Relaxed structures: Pnma TiSi(210) on Fd-3m MgCu2(100)

1 cell of TiSi(210) on 2 of MgCu2(100), with [001] along [011]; the film is strained by +0.8% and −1.6% in the plane and +0.5% along its normal. The learned potential PET-MAD placed the film on the substrate, for up to three pairs of terminations. DFT then relaxed up to 6 Å on each side of the interface, with the rest of the substrate held and the rest of the film rigid, and the same atoms of each slab alone.

The interface (28 Cu, 14 Mg, 20 Si and 20 Ti atoms), relaxed in r2SCAN+rVV10:
82
Lattice="4.9071 0 0 0 9.8142 0 0 0 38.4" pbc="T T F"
Mg 2.453 4.9 7.635
Mg 2.453 9.807 7.635
Cu 0.003 1.243 8.398
Cu 0.002 3.662 8.397
Cu 0.003 6.15 8.398
Cu 0.002 8.569 8.397
Mg 2.45 2.449 9.272
Mg 2.45 7.356 9.272
Cu 1.223 4.904 10.109
Cu 3.679 4.904 10.101
Cu 1.223 9.811 10.109
Cu 3.679 9.811 10.101
Mg 4.905 2.452 10.98
Mg 4.905 7.359 10.98
Cu 2.455 1.221 11.831
Cu 2.454 3.681 11.83
Cu 2.455 6.128 11.831
Cu 2.454 8.588 11.83
Mg 4.905 4.906 12.695
Mg 4.905 9.813 12.695
Cu 1.227 2.454 13.537
Cu 3.68 2.454 13.537
Cu 1.227 7.361 13.537
Cu 3.68 7.361 13.537
Mg 2.447 0.005 14.422
Mg 2.459 4.912 14.422
Cu 4.897 1.231 15.279
Cu 0.001 3.689 15.272
Cu 0.011 6.138 15.279
Cu 0 8.596 15.272
Mg 2.373 2.457 16.149
Mg 2.536 7.364 16.149
Cu 3.659 0.035 16.995
Cu 1.25 4.942 16.995
Cu 3.708 4.889 17.022
Cu 1.202 9.796 17.022
Mg 4.732 2.449 17.828
Mg 0.178 7.356 17.828
Cu 2.369 3.666 18.712
Cu 2.542 8.572 18.713
Cu 2.337 1.221 18.757
Cu 2.574 6.128 18.757
Si 0.752 2.641 20.213
Si 4.161 7.548 20.213
Ti 0.49 0.072 20.314
Ti 4.424 4.979 20.314
Si 2.006 4.565 20.902
Si 2.908 9.472 20.902
Ti 3.222 2.239 20.973
Ti 1.691 7.147 20.973
Si 4.388 0.503 22.642
Si 0.525 5.41 22.641
Ti 0.64 2.833 22.79
Ti 4.274 7.74 22.79
Ti 3.063 4.826 23.298
Ti 1.851 9.733 23.299
Si 2.993 2.243 23.47
Si 1.921 7.15 23.471
Si 4.407 3.218 25.088
Si 0.507 8.125 25.088
Ti 4.322 0.64 25.222
Ti 0.591 5.545 25.222
Ti 1.868 2.615 25.736
Ti 3.047 7.523 25.736
Si 1.947 0.045 25.875
Si 2.968 4.952 25.874
Si 0.489 0.977 27.488
Si 4.424 5.883 27.489
Ti 4.297 3.319 27.663
Ti 0.613 8.226 27.663
Ti 3.033 0.379 28.195
Ti 1.88 5.285 28.194
Si 1.892 2.714 28.274
Si 3.021 7.621 28.275
Ti 0.586 1.049 29.99
Ti 4.33 5.956 29.992
Si 0.569 3.641 30.122
Si 4.343 8.548 30.126
Ti 3.071 3.009 30.439
Ti 1.841 7.917 30.44
Si 2.955 0.495 30.869
Si 1.96 5.404 30.866

The strained slab of Pnma TiSi(210) alone (20 Si and 20 Ti atoms), relaxed in r2SCAN+rVV10:
40
Lattice="4.9071 0 0 0 9.8142 0 0 0 24" pbc="T T F"
Si 0.486 2.695 6.621
Si 4.435 7.602 6.622
Ti 0.629 0.179 7.019
Ti 4.292 5.086 7.019
Si 1.896 4.457 7.323
Si 3.026 9.364 7.323
Ti 3.037 2.136 7.48
Ti 1.884 7.044 7.48
Si 4.342 0.492 9.18
Si 0.579 5.399 9.18
Ti 0.591 2.822 9.291
Ti 4.33 7.729 9.292
Ti 3.079 4.799 9.796
Ti 1.843 9.706 9.797
Si 2.956 2.229 9.991
Si 1.966 7.135 9.992
Si 4.406 3.185 11.601
Si 0.516 8.093 11.601
Ti 4.327 0.607 11.741
Ti 0.595 5.512 11.741
Ti 1.872 2.582 12.254
Ti 3.051 7.49 12.255
Si 1.951 0.012 12.393
Si 2.972 4.919 12.393
Si 0.493 0.944 14.007
Si 4.428 5.85 14.008
Ti 4.301 3.286 14.181
Ti 0.617 8.193 14.181
Ti 3.037 0.346 14.713
Ti 1.884 5.252 14.712
Si 1.896 2.681 14.793
Si 3.025 7.588 14.794
Ti 0.59 1.016 16.509
Ti 4.333 5.923 16.51
Si 0.573 3.608 16.641
Si 4.347 8.515 16.644
Ti 3.075 2.976 16.958
Ti 1.845 7.884 16.959
Si 2.959 0.462 17.388
Si 1.964 5.371 17.385

The interface (28 Cu, 14 Mg, 20 Si and 20 Ti atoms), relaxed in r2SCAN+rVV10:
82
Lattice="4.9071 0 0 0 9.8142 0 0 0 38.4" pbc="T T F"
Cu 4.903 1.273 7.697
Cu 4.906 3.638 7.698
Cu 4.903 6.18 7.697
Cu 4.906 8.545 7.698
Mg 2.447 2.456 8.365
Mg 2.447 7.363 8.365
Cu 1.227 0 9.307
Cu 3.673 0 9.3
Cu 1.227 4.907 9.307
Cu 3.673 4.907 9.3
Mg 4.904 2.452 10.168
Mg 4.904 7.359 10.168
Cu 2.452 1.229 11.002
Cu 2.453 3.679 11.004
Cu 2.452 6.136 11.002
Cu 2.453 8.586 11.004
Mg 4.906 4.905 11.882
Mg 4.906 9.812 11.882
Cu 1.227 2.454 12.72
Cu 3.68 2.454 12.72
Cu 1.227 7.361 12.72
Cu 3.68 7.361 12.72
Mg 2.437 0.004 13.591
Mg 2.469 4.911 13.591
Cu 4.894 1.223 14.446
Cu 0.019 3.688 14.437
Cu 0.012 6.13 14.446
Cu 4.887 8.595 14.437
Mg 2.466 2.454 15.327
Mg 2.439 7.362 15.327
Cu 1.146 0 16.212
Cu 1.339 4.901 16.151
Cu 3.76 4.907 16.212
Cu 3.566 9.808 16.151
Mg 0.024 2.44 16.974
Mg 4.882 7.347 16.975
Cu 2.36 1.254 17.999
Cu 2.666 3.667 17.998
Cu 2.545 6.161 17.999
Cu 2.239 8.574 17.997
Mg 0.268 4.873 18.516
Mg 4.638 9.781 18.516
Si 1.834 2.579 19.933
Si 3.071 7.486 19.933
Ti 1.915 0.024 20.417
Ti 2.99 4.931 20.417
Ti 4.237 2.007 20.828
Ti 0.668 6.915 20.827
Si 0.485 4.306 20.981
Si 4.42 9.213 20.98
Si 3.006 0.387 22.623
Ti 1.877 2.701 22.649
Si 1.899 5.294 22.623
Ti 3.027 7.609 22.649
Ti 4.28 4.71 23.258
Ti 0.625 9.617 23.258
Si 4.412 2.136 23.378
Si 0.493 7.043 23.378
Si 2.96 3.097 25.003
Si 1.945 8.004 25.003
Ti 3.039 0.523 25.158
Ti 1.864 5.432 25.158
Ti 0.589 2.501 25.672
Ti 4.317 7.407 25.672
Si 4.396 4.838 25.811
Si 0.51 9.745 25.81
Si 1.966 0.861 27.425
Si 2.938 5.769 27.424
Ti 3.062 3.204 27.599
Ti 1.839 8.111 27.599
Ti 4.329 0.263 28.13
Ti 0.575 5.171 28.131
Si 0.563 2.6 28.211
Si 4.341 7.506 28.21
Ti 1.871 0.934 29.928
Ti 3.035 5.841 29.926
Si 1.885 3.527 30.062
Si 3.018 8.433 30.058
Ti 4.29 2.895 30.376
Ti 0.613 7.802 30.375
Si 4.409 0.383 30.802
Si 0.497 5.287 30.805
